Relaxed structures: Fm-3m CaTe(100) on P-4m2 AlInP2(001) [zincblende (100)]

8 cells of CaTe(100) on 10 of AlInP2(001), with [010] along [1-30]; the film is strained by −0.6% and −0.6% in the plane and +0.4% along its normal. The learned potential PET-MAD placed the film on the substrate, for up to three pairs of terminations. DFT then relaxed up to 6 Å on each side of the interface, with the rest of the substrate held and the rest of the film rigid, and the same atoms of each slab alone.

The interface (40 Al, 48 Ca, 40 In, 80 P and 48 Te atoms), relaxed in r2SCAN+rVV10:
256
Lattice="-3.9996 11.9988 0 -11.9988 -3.9996 0 0 0 53.76" pbc="T T F"
In -8.003 0.006 7.172
In -0.004 0.006 7.172
In -12.003 4.006 7.172
In -4.003 4.006 7.172
In -8.003 8.006 7.172
P -8.001 -2.346 7.474
P -12.001 -1.64 7.474
P -12 1.654 7.474
P -4.001 1.654 7.474
P -8.001 2.36 7.474
P -8.001 5.654 7.474
P -12.001 6.36 7.474
P -4.002 6.36 7.474
P -4.001 9.653 7.474
P -8.001 10.359 7.474
Al -10 -1.999 8.835
Al -6.002 -2 8.833
Al -10.002 1.999 8.833
Al -6.001 2.001 8.835
Al -2.003 1.999 8.833
Al -14.002 5.999 8.833
Al -10 6.001 8.835
Al -6.002 5.999 8.833
Al -2.001 6 8.835
Al -6.001 10 8.835
P -9.98 -0.001 10.154
P -6.015 0.001 10.152
P -1.981 -0.001 10.154
P -13.98 3.999 10.154
P -10.015 4.001 10.152
P -5.98 3.999 10.154
P -2.015 4.001 10.152
P -14.014 8 10.152
P -9.98 7.998 10.154
P -6.015 8 10.152
In -11.999 0 11.697
In -7.999 0 11.697
In -4 0 11.697
In 0 0 11.697
In -11.999 4 11.697
In -7.999 4 11.697
In -4 4 11.697
In -11.999 7.999 11.697
In -7.999 7.999 11.697
In -4 7.999 11.697
P -11.999 -2 13.247
P -7.999 -2 13.247
P -11.999 2 13.247
P -7.999 2 13.247
P -4 2 13.247
P -11.999 5.999 13.247
P -7.999 5.999 13.247
P -4 5.999 13.247
P -7.999 9.999 13.247
P -4 9.999 13.247
Al -9.999 -2 14.541
Al -5.999 -2 14.541
Al -9.999 2 14.541
Al -5.999 2 14.541
Al -2 2 14.541
Al -13.999 5.999 14.541
Al -9.999 5.999 14.541
Al -5.999 5.999 14.541
Al -2 5.999 14.541
Al -5.999 9.999 14.541
P -9.999 0 15.836
P -5.999 0 15.836
P -2 0 15.836
P -13.999 4 15.836
P -9.999 4 15.836
P -5.999 4 15.836
P -2 4 15.836
P -13.999 7.999 15.836
P -9.999 7.999 15.836
P -5.999 7.999 15.836
In -11.999 0 17.386
In -7.999 0 17.386
In -4 0 17.386
In 0 0 17.386
In -11.999 4 17.386
In -7.999 4 17.386
In -4 4 17.386
In -11.999 7.999 17.386
In -7.999 7.999 17.386
In -4 7.999 17.386
P -11.999 -2 18.935
P -7.999 -2 18.935
P -11.999 2 18.935
P -7.999 2 18.935
P -4 2 18.935
P -11.999 5.999 18.935
P -7.999 5.999 18.935
P -4 5.999 18.935
P -7.999 9.999 18.935
P -4 9.999 18.935
Al -9.999 -2 20.229
Al -5.999 -2 20.229
Al -9.999 2 20.229
Al -5.999 2 20.229
Al -2 2 20.229
Al -13.999 5.999 20.229
Al -9.999 5.999 20.229
Al -5.999 5.999 20.229
Al -2 5.999 20.229
Al -5.999 9.999 20.229
P -9.999 0 21.524
P -5.999 0 21.524
P -2 0 21.524
P -13.999 4 21.524
P -9.999 4 21.524
P -5.999 4 21.524
P -2 4 21.524
P -13.999 7.999 21.524
P -9.999 7.999 21.524
P -5.999 7.999 21.524
In -12 -0.038 23.03
In -7.999 4.039 23.031
In -11.999 8 23.041
In -7.986 -0.018 23.094
In -4.01 -0.006 23.093
In -12.012 4.018 23.094
In -4 4 23.07
In -8.007 8.021 23.087
In -3.989 8.005 23.094
In -3.992 11.978 23.087
P -7.921 -2.05 24.619
P -11.941 -1.991 24.605
P -12.024 1.943 24.563
P -4.007 2.013 24.635
P -7.976 2.057 24.563
P -8.058 5.992 24.605
P -3.992 5.986 24.635
P -12.077 6.051 24.619
P -8.012 10.002 24.667
P -3.989 9.996 24.668
Al -10 1.999 25.79
Al -9.912 -2.025 25.89
Al -13.966 1.927 25.929
Al -1.953 1.977 25.877
Al -6.033 2.074 25.928
Al -10.086 6.027 25.891
Al -6.047 6.024 25.877
Al -14.021 6.064 26.022
Al -9.978 9.937 26.023
Al -6.001 10 25.953
P -9.565 0.042 27.095
P -10.433 3.958 27.093
P -6.314 0.041 27.232
P -1.718 0.029 27.23
P -13.687 3.962 27.23
P -6.283 7.971 27.229
P -2.223 3.895 27.343
P -5.776 4.104 27.342
P -9.697 7.866 27.383
P -14.302 8.135 27.382
In -11.845 -0.138 27.874
In -4.013 0.488 27.881
In -8.153 4.134 27.872
In -3.988 7.515 27.881
In -12 8.001 28.22
Ca -7.996 0.676 29.625
Ca -12.003 3.329 29.62
Te -4.969 1.804 30.482
Ca -2.112 3.083 30.505
Ca -5.888 4.924 30.504
Te -3.031 6.203 30.481
Ca -10.233 -2.991 30.595
Te -7.127 -2.123 30.561
Te -11.119 0.15 30.641
Te -8.881 3.859 30.64
Te -12.869 6.129 30.561
Ca -9.762 6.999 30.591
Te -1.119 0.054 30.807
Te -6.878 7.955 30.807
Ca -3.991 -1.199 30.898
Ca -4.006 9.208 30.897
Te -8.004 0.969 33.735
Te -11.991 3.039 33.736
Te -2.044 3.057 33.75
Te -5.953 4.952 33.749
Te -10.039 -2.975 33.786
Ca -7.071 -2.012 33.811
Ca -11.019 0.068 33.846
Ca -5.027 1.961 33.799
Ca -8.976 3.941 33.846
Ca -12.923 6.021 33.811
Ca -2.97 6.048 33.8
Te -9.956 6.984 33.785
Te -4.044 -1.038 33.904
Ca -1.034 0.063 33.881
Ca -6.962 7.946 33.881
Te -3.952 9.047 33.903
Ca -9.997 -2.995 36.993
Te -6.998 -1.995 36.993
Ca -3.998 -0.995 36.993
Te -10.997 0.005 36.993
Te -0.998 0.005 36.993
Ca -7.998 1.005 36.993
Te -4.998 2.004 36.993
Ca -11.997 3.004 36.993
Ca -1.998 3.004 36.993
Te -8.998 4.004 36.993
Ca -5.998 5.004 36.993
Te -12.997 6.004 36.993
Te -2.998 6.004 36.993
Ca -9.997 7.004 36.993
Te -6.998 8.004 36.993
Ca -3.998 9.004 36.993
Te -9.997 -2.995 40.186
Ca -6.998 -1.995 40.186
Te -3.998 -0.995 40.186
Ca -10.997 0.005 40.186
Ca -0.998 0.005 40.186
Te -7.998 1.005 40.186
Ca -4.998 2.004 40.186
Te -11.997 3.004 40.186
Te -1.998 3.004 40.186
Ca -8.998 4.004 40.186
Te -5.998 5.004 40.186
Ca -12.997 6.004 40.186
Ca -2.998 6.004 40.186
Te -9.997 7.004 40.186
Ca -6.998 8.004 40.186
Te -3.998 9.004 40.186
Te -6.996 -1.991 43.344
Te -10.995 0.009 43.344
Te -0.996 0.008 43.344
Te -4.996 2.008 43.344
Te -8.996 4.008 43.344
Te -12.995 6.008 43.344
Te -2.996 6.008 43.344
Te -6.996 8.008 43.344
Ca -9.992 -2.992 43.397
Ca -3.993 -0.992 43.397
Ca -7.992 1.008 43.397
Ca -11.992 3.008 43.397
Ca -1.993 3.008 43.397
Ca -5.993 5.007 43.397
Ca -9.992 7.007 43.397
Ca -3.993 9.007 43.397
Ca -6.996 -1.995 46.44
Ca -10.995 0.005 46.44
Ca -0.996 0.005 46.44
Ca -4.996 2.005 46.44
Ca -8.995 4.005 46.44
Ca -12.995 6.005 46.44
Ca -2.996 6.005 46.44
Ca -6.996 8.004 46.44
Te -9.996 -2.993 46.609
Te -3.997 -0.993 46.609
Te -7.997 1.006 46.609
Te -11.996 3.006 46.609
Te -1.997 3.006 46.609
Te -5.997 5.006 46.609
Te -9.996 7.006 46.609
Te -3.997 9.006 46.609

The strained slab of Fm-3m CaTe(100) alone (48 Ca and 48 Te atoms), relaxed in r2SCAN+rVV10:
96
Lattice="-3.9996 11.9988 0 -11.9988 -3.9996 0 0 0 30.24" pbc="T T F"
Te -6.998 -1.992 7.102
Te -10.998 0.007 7.101
Te -0.998 0.006 7.101
Te -4.999 2.007 7.101
Te -8.997 4.006 7.101
Te -12.997 6.005 7.102
Te -2.997 6.006 7.101
Te -6.998 8.006 7.101
Ca -9.996 -2.995 7.273
Ca -3.997 -0.995 7.273
Ca -7.998 1.005 7.271
Ca -11.995 3.005 7.271
Ca -1.997 3.004 7.272
Ca -5.996 5.005 7.272
Ca -9.996 7.005 7.272
Ca -3.997 9.004 7.273
Ca -6.996 -1.994 10.308
Ca -10.995 0.006 10.308
Ca -0.997 0.005 10.308
Ca -4.996 2.005 10.308
Ca -8.996 4.005 10.308
Ca -12.996 6.005 10.308
Ca -2.996 6.005 10.308
Ca -6.996 8.005 10.308
Te -9.997 -2.992 10.365
Te -3.998 -0.992 10.365
Te -7.997 1.007 10.365
Te -11.997 3.007 10.365
Te -1.998 3.007 10.364
Te -5.998 5.007 10.364
Te -9.997 7.007 10.365
Te -3.998 9.007 10.365
Ca -9.996 -2.994 13.523
Te -6.997 -1.994 13.523
Ca -3.997 -0.994 13.523
Te -10.996 0.006 13.523
Te -0.997 0.006 13.523
Ca -7.997 1.006 13.523
Te -4.997 2.006 13.523
Ca -11.996 3.005 13.523
Ca -1.997 3.005 13.523
Te -8.997 4.005 13.523
Ca -5.997 5.005 13.523
Te -12.996 6.005 13.523
Te -2.997 6.005 13.523
Ca -9.996 7.005 13.523
Te -6.997 8.005 13.523
Ca -3.997 9.005 13.523
Te -9.996 -2.994 16.716
Ca -6.997 -1.994 16.716
Te -3.997 -0.994 16.716
Ca -10.996 0.006 16.716
Ca -0.997 0.006 16.716
Te -7.997 1.006 16.716
Ca -4.997 2.006 16.716
Te -11.996 3.005 16.716
Te -1.997 3.005 16.716
Ca -8.997 4.005 16.716
Te -5.997 5.005 16.716
Ca -12.996 6.005 16.716
Ca -2.997 6.005 16.716
Te -9.996 7.005 16.716
Ca -6.997 8.005 16.716
Te -3.997 9.005 16.716
Ca -9.991 -2.991 19.928
Te -6.995 -1.99 19.874
Ca -3.992 -0.991 19.928
Te -10.994 0.01 19.874
Te -0.995 0.01 19.874
Ca -7.991 1.009 19.928
Te -4.995 2.009 19.874
Ca -11.991 3.009 19.928
Ca -1.992 3.009 19.928
Te -8.995 4.009 19.874
Ca -5.992 5.008 19.928
Te -12.994 6.009 19.874
Te -2.995 6.009 19.874
Ca -9.991 7.008 19.928
Te -6.995 8.009 19.874
Ca -3.992 9.008 19.928
Ca -6.995 -1.994 22.97
Ca -10.994 0.006 22.97
Ca -0.995 0.006 22.97
Ca -4.995 2.006 22.97
Ca -8.994 4.006 22.97
Ca -12.994 6.006 22.97
Ca -2.995 6.006 22.97
Ca -6.995 8.006 22.97
Te -9.995 -2.992 23.14
Te -3.996 -0.992 23.14
Te -7.996 1.008 23.14
Te -11.995 3.007 23.14
Te -1.996 3.007 23.14
Te -5.996 5.007 23.14
Te -9.995 7.007 23.14
Te -3.996 9.007 23.14
